Relaxed point defects in Ga7Te10 (R32)

Each is one defect in a periodic cell, named by the atoms that it adds and removes. Nearby atoms may have rearranged, and its site needn't be the most stable one. Unless it was free, the lattice is the bulk crystal's, which may come from another functional.

Li in place of one Ga atom (Ga27LiTe40, charge -2), relaxed in r2SCAN+rVV10:
68
Lattice="-7.1944 -12.461 0 -14.3887 0 0 0 -8.3073 -11.9242" pbc="T T T"
Te -14.388 -16.607 -11.882
Te -4.262 -15.64 -11.886
Te -17.302 -19.098 -10.81
Ga -14.659 -19.015 -10.766
Te -10.765 -17.869 -10.81
Ga -12.165 -15.622 -10.756
Te -15.121 -12.865 -10.798
Ga -16.363 -15.208 -10.744
Ga -14.359 -8.226 -10.697
Ga -8.349 -16.702 -10.44
Ga -2.944 -11.408 -10.426
Ga -10.246 -9.287 -10.434
Te -20.92 -18.373 -9.672
Te -12.65 -10.024 -9.654
Te -2.338 -8.969 -9.636
Te -8.48 -14.58 -8.995
Te -4.733 -12.504 -8.945
Te -8.427 -10.313 -8.949
Te -16.757 -15.993 -8.213
Te -12.597 -14.865 -8.244
Te -6.61 -6.55 -8.244
Ga -10.184 -15.716 -7.436
Ga -17.345 -13.541 -7.406
Ga -8.474 -8.246 -7.429
Ga -14.344 -16.597 -7.203
Te -15.127 -12.098 -7.085
Ga -16.298 -9.707 -7.084
Ga -12.27 -9.343 -7.072
Te -10.837 -7.086 -7.08
Li -14.633 -5.861 -7.083
Te -2.983 -5.837 -7.061
Te -20.175 -16.49 -6.043
Te -11.395 -11.545 -6.002
Te -4.242 -9.297 -6.013
Te -7.192 -12.438 -5.932
Te -14.4 -8.356 -5.945
Te -10.021 -14.961 -4.872
Ga -7.336 -14.913 -4.877
Te -17.967 -13.71 -4.823
Ga -4.989 -11.462 -4.822
Ga -9.157 -11.051 -4.812
Te -7.937 -8.689 -4.844
Ga -7.171 -4.137 -4.726
Ga -3.004 -5.145 -4.557
Ga -15.645 -12.461 -4.496
Ga -10.169 -7.262 -4.507
Te -13.785 -14.193 -3.675
Te -5.421 -5.857 -3.668
Te -9.569 -4.803 -3.706
Te -15.632 -10.389 -2.979
Te -11.931 -8.346 -2.992
Te -15.642 -6.171 -2.966
Te -9.562 -11.794 -2.271
Te -5.425 -10.739 -2.289
Te -13.783 -2.382 -2.276
Ga -17.402 -11.462 -1.47
Ga -10.126 -9.338 -1.46
Ga -15.619 -4.099 -1.471
Ga -7.185 -12.473 -1.224
Ga -9.154 -5.577 -1.181
Te -7.905 -7.903 -1.137
Ga -4.991 -5.148 -1.146
Te -3.594 -2.9 -1.094
Ga -7.439 -1.752 -1.148
Te -10.086 -1.649 -1.09
Te -11.463 -5.156 -0.079
Te -13.131 -12.445 -0.007
Te -7.207 -4.157 -0.021

Li in place of one Ga atom (Ga27LiTe40), relaxed in r2SCAN+rVV10:
68
Lattice="-7.1944 -12.461 0 -14.3887 0 0 0 -8.3073 -11.9242" pbc="T T T"
Te -5.96 -8.297 -11.91
Te -4.436 -14.895 -11.03
Te -17.342 -19.068 -10.877
Ga -14.688 -19.004 -10.802
Te -10.82 -17.844 -10.822
Ga -12.227 -15.599 -10.825
Te -14.934 -12.816 -10.754
Ga -14.282 -8.148 -10.707
Ga -16.197 -15.072 -10.617
Li -2.814 -11.295 -10.583
Ga -10.235 -9.259 -10.473
Ga -8.458 -16.646 -10.441
Te -2.251 -8.813 -9.781
Te -12.629 -9.979 -9.664
Te -20.93 -18.256 -9.574
Te -8.427 -14.582 -8.932
Te -4.604 -12.49 -8.91
Te -8.48 -10.341 -8.943
Te -12.581 -14.926 -8.265
Te -6.598 -6.594 -8.272
Te -16.633 -16.069 -8.161
Ga -10.188 -15.663 -7.412
Ga -17.192 -13.632 -7.402
Ga -16.206 -9.788 -7.418
Ga -8.476 -8.27 -7.443
Ga -14.229 -16.681 -7.127
Te -15.005 -12.155 -7.111
Ga -12.214 -9.333 -7.101
Te -10.835 -7.071 -7.067
Ga -14.681 -5.926 -7.081
Te -2.937 -5.857 -6.991
Te -4.439 -10.094 -6.907
Te -14.468 -8.364 -5.994
Te -7.306 -12.568 -5.926
Te -11.47 -11.519 -5.922
Te -13.174 -4.235 -5.827
Te -10.17 -14.967 -4.852
Te -17.932 -13.838 -4.856
Ga -5.045 -11.681 -4.89
Te -7.922 -8.738 -4.871
Ga -9.191 -11.068 -4.776
Ga -7.524 -14.935 -4.73
Ga -7.092 -4.242 -4.65
Ga -15.604 -12.525 -4.538
Ga -10.142 -7.296 -4.492
Ga -3.03 -5.13 -4.417
Te -13.773 -14.244 -3.66
Te -9.515 -4.855 -3.703
Te -5.376 -5.983 -3.519
Te -15.651 -10.417 -3.078
Te -11.934 -8.328 -2.985
Te -15.679 -6.146 -2.832
Te -5.36 -10.661 -2.471
Te -9.538 -11.776 -2.23
Te -13.802 -2.345 -2.237
Ga -17.402 -11.472 -1.53
Ga -10.129 -9.326 -1.46
Ga -7.106 -12.354 -1.263
Ga -15.674 -4.049 -1.318
Te -3.578 -2.763 -1.253
Ga -7.483 -1.707 -1.16
Te -7.888 -7.915 -1.096
Ga -9.162 -5.587 -1.15
Ga -4.983 -4.909 -1.089
Te -10.127 -1.639 -1.128
Te -11.477 -5.133 -0.107
Te -14.465 -8.303 -0.001
Te -7.266 -4.088 -0.015

Li in place of one Ga atom (Ga27LiTe40, charge -1, atomic moments summing to 0.6 μB), relaxed in r2SCAN+rVV10:
68
Lattice="-7.1944 -12.461 0 -14.3887 0 0 0 -8.3073 -11.9242" pbc="T T T"
Te -14.416 -16.626 -11.908
Te -5.916 -8.328 -11.876
Te -4.351 -15.283 -11.467
Te -17.292 -19.09 -10.83
Ga -14.638 -19.02 -10.782
Te -10.792 -17.838 -10.811
Ga -12.206 -15.591 -10.809
Te -15.002 -12.833 -10.777
Ga -16.233 -15.105 -10.681
Ga -14.373 -8.219 -10.656
Li -2.971 -11.38 -10.494
Ga -8.426 -16.644 -10.439
Ga -10.219 -9.278 -10.448
Te -12.624 -9.999 -9.653
Te -2.325 -8.873 -9.698
Te -20.926 -18.303 -9.598
Te -4.784 -12.754 -9.013
Te -8.416 -14.566 -8.946
Te -8.443 -10.341 -8.929
Te -12.591 -14.887 -8.264
Te -16.68 -16.007 -8.191
Te -6.569 -6.558 -8.247
Ga -17.339 -13.551 -7.451
Ga -10.187 -15.629 -7.431
Ga -8.423 -8.267 -7.428
Ga -16.303 -9.726 -7.275
Ga -14.296 -16.625 -7.169
Te -15.108 -12.104 -7.111
Ga -12.2 -9.322 -7.104
Te -10.79 -7.075 -7.07
Ga -14.635 -5.913 -7.086
Te -2.888 -5.813 -7.04
Te -4.349 -9.52 -6.359
Te -14.414 -8.337 -5.979
Te -7.227 -12.494 -5.926
Te -11.459 -11.51 -5.93
Te -13.146 -4.193 -5.86
Te -10.131 -14.948 -4.866
Te -17.971 -13.758 -4.85
Ga -4.983 -11.52 -4.854
Ga -7.48 -14.874 -4.759
Ga -9.172 -11.076 -4.783
Te -7.921 -8.73 -4.843
Ga -7.124 -4.189 -4.699
Ga -15.627 -12.516 -4.537
Ga -10.136 -7.284 -4.486
Ga -3.026 -5.121 -4.465
Te -13.781 -14.221 -3.67
Te -9.526 -4.83 -3.704
Te -5.403 -5.96 -3.645
Te -15.628 -10.434 -3.031
Te -11.927 -8.33 -2.984
Te -15.68 -6.155 -2.884
Te -5.378 -10.698 -2.346
Te -9.541 -11.784 -2.232
Te -13.803 -2.355 -2.242
Ga -17.389 -11.475 -1.487
Ga -10.123 -9.331 -1.456
Ga -15.673 -4.066 -1.352
Ga -7.134 -12.399 -1.206
Ga -9.148 -5.571 -1.15
Ga -4.946 -5.013 -1.178
Te -3.59 -2.824 -1.25
Te -7.887 -7.911 -1.104
Te -10.087 -1.651 -1.106
Ga -7.439 -1.728 -1.146
Te -11.464 -5.126 -0.097
Te -7.203 -4.131 -0.045
